Relaxed point defects in Ba2SSe2 (I41md)

Each is one defect in a periodic cell, named by the atoms that it adds and removes. Nearby atoms may have rearranged, and its site needn't be the most stable one. Unless it was free, the lattice is the bulk crystal's, which may come from another functional.

One interstitial H atom (Ba20HS10Se20, charge +1), loosely relaxed in r2SCAN+rVV10:
51
Lattice="8.959 2.9863 -8.3561 -2.9863 8.959 -8.3561 8.959 2.9863 8.3561" pbc="T T T"
H 4.939 11.358 -12.736
Ba 6.063 8.823 -12.505
Se 3.087 10.779 -11.326
Se 8.942 10.751 -11.237
S 0.036 8.986 -9.283
S 5.997 8.96 -9.299
Ba 3.026 8.977 -8.384
Ba 8.962 8.941 -8.346
Se 4.776 6.01 -7.051
Se 10.659 5.895 -7.048
Se 1.173 5.977 -7.027
Se 7.184 5.995 -7.044
Se 7.174 11.968 -7.02
Se 10.781 11.954 -7.03
Se 13.187 11.996 -7.025
Ba 5.859 3.044 -6.067
Ba 0.077 8.932 -5.971
Ba 5.977 8.979 -5.969
Ba 11.942 8.961 -5.969
S 8.939 3.047 -5.081
S 2.99 8.952 -5.133
S 8.962 9.002 -5.108
Ba 2.988 5.982 -4.167
Ba 8.979 11.964 -4.171
Ba 8.918 6.1 -4.124
Se 0.004 4.162 -2.865
Se 6.01 4.219 -2.917
Se 11.932 4.194 -2.911
Se 5.974 7.789 -2.868
Se 11.932 7.765 -2.886
Se 5.972 10.188 -2.906
Se 11.973 10.163 -2.88
Ba 2.992 3.001 -1.781
Ba 14.932 8.93 -1.764
Ba 2.982 8.957 -1.77
Ba 8.97 9.006 -1.77
Ba 9.005 3.01 -1.691
S 2.987 5.969 -0.919
S 8.945 6.007 -0.914
S 14.915 5.968 -0.93
Ba 5.977 11.935 -0.083
Ba 5.969 5.998 0.004
Ba 11.904 5.989 -0.031
Se 4.106 2.967 1.349
Se 7.755 2.982 1.318
Se 7.726 8.981 1.298
Ba 8.958 5.969 2.388
S 5.972 5.936 3.243
S 11.939 5.992 3.239
Ba 5.956 2.971 4.186
Se 8.964 4.75 5.45

One interstitial H atom (Ba20HS10Se20, charge -1), loosely relaxed in r2SCAN+rVV10:
51
Lattice="8.959 2.9863 -8.3561 -2.9863 8.959 -8.3561 8.959 2.9863 8.3561" pbc="T T T"
Ba 6.01 8.885 -12.509
Se 3.025 10.306 -11.372
Se 8.842 10.603 -11.344
S 0.009 8.97 -9.282
S 5.96 8.928 -9.247
Ba 2.995 8.982 -8.373
Ba 8.962 9 -8.444
Se 7.21 5.905 -7.066
Se 1.202 6.01 -7.054
Se 10.739 5.965 -7.081
Se 7.162 11.948 -7.074
Se 10.745 11.932 -7.072
Se 13.15 11.956 -7.096
Se 4.805 5.905 -7.024
Ba 5.991 8.933 -5.969
Ba 5.844 2.92 -5.892
Ba 0.099 8.999 -5.941
Ba 11.94 8.956 -5.899
H 8.31 4.06 -5.841
S 8.994 3.041 -5.185
S 3.028 8.949 -5.117
S 8.958 8.979 -5.121
Ba 8.919 11.944 -4.165
Ba 2.985 5.968 -4.127
Ba 8.936 6.088 -4.069
Se 11.958 10.735 -3.058
Se 6.015 4.411 -2.975
Se 11.902 4.611 -3.023
Se 11.943 7.213 -3.038
Se -0.022 4.251 -2.917
Se 5.985 7.649 -2.934
Se 5.984 10.136 -2.9
Ba 2.895 8.957 -1.853
Ba 3.06 2.997 -1.832
Ba 8.919 2.996 -1.787
Ba 14.846 8.929 -1.814
Ba 9.053 8.993 -1.815
S 2.969 5.983 -0.903
S 8.958 5.998 -0.871
S 14.93 5.954 -0.907
Ba 5.949 5.968 -0.078
Ba 5.979 11.878 -0.148
Ba 11.932 5.939 -0.026
Se 4.188 3.001 1.281
Se 7.746 2.969 1.29
Se 7.756 8.999 1.272
Ba 8.928 5.986 2.387
S 11.888 5.97 3.241
S 5.967 5.965 3.251
Ba 5.987 2.983 4.195
Se 8.94 4.775 5.469

One interstitial H atom (Ba20HS10Se20, atomic moments summing to 0.5 μB), loosely relaxed in r2SCAN+rVV10:
51
Lattice="8.959 2.9863 -8.3561 -2.9863 8.959 -8.3561 8.959 2.9863 8.3561" pbc="T T T"
H 4.928 11.367 -12.728
Ba 6.059 8.827 -12.476
Se 3.085 10.725 -11.334
Se 8.941 10.689 -11.257
S 0.036 8.985 -9.269
S 5.997 8.959 -9.275
Ba 8.964 8.939 -8.363
Ba 3.025 8.979 -8.402
Se 4.775 6.009 -7.053
Se 10.658 5.895 -7.049
Se 1.174 5.98 -7.029
Se 7.184 5.993 -7.043
Se 7.178 11.968 -7.022
Se 10.778 11.956 -7.035
Se 13.185 11.997 -7.03
Ba 5.857 3.044 -6.044
Ba 0.075 8.934 -5.951
Ba 11.943 8.962 -5.953
Ba 5.978 8.98 -5.944
S 8.934 3.04 -5.081
S 2.988 8.955 -5.138
S 8.965 9 -5.11
Ba 2.992 5.983 -4.143
Ba 8.912 6.093 -4.099
Ba 8.976 11.964 -4.149
Se 0.004 4.221 -2.886
Se 11.927 4.231 -2.915
Se 6.014 4.283 -2.935
Se 5.975 7.72 -2.893
Se 11.934 7.725 -2.896
Se 5.974 10.244 -2.918
Se 11.98 10.214 -2.901
Ba 2.99 3.001 -1.792
Ba 14.939 8.931 -1.773
Ba 2.987 8.956 -1.785
Ba 8.965 9.006 -1.78
Ba 9.004 3.008 -1.699
S 2.987 5.968 -0.903
S 8.95 6.007 -0.897
S 14.914 5.968 -0.916
Ba 5.977 11.933 -0.099
Ba 5.971 5.997 -0.019
Ba 11.907 5.988 -0.045
Se 4.106 2.967 1.348
Se 7.759 2.984 1.319
Se 7.727 8.982 1.3
Ba 8.956 5.972 2.409
S 5.971 5.937 3.238
S 11.938 5.994 3.236
Ba 5.963 2.974 4.209
Se 8.965 4.694 5.438
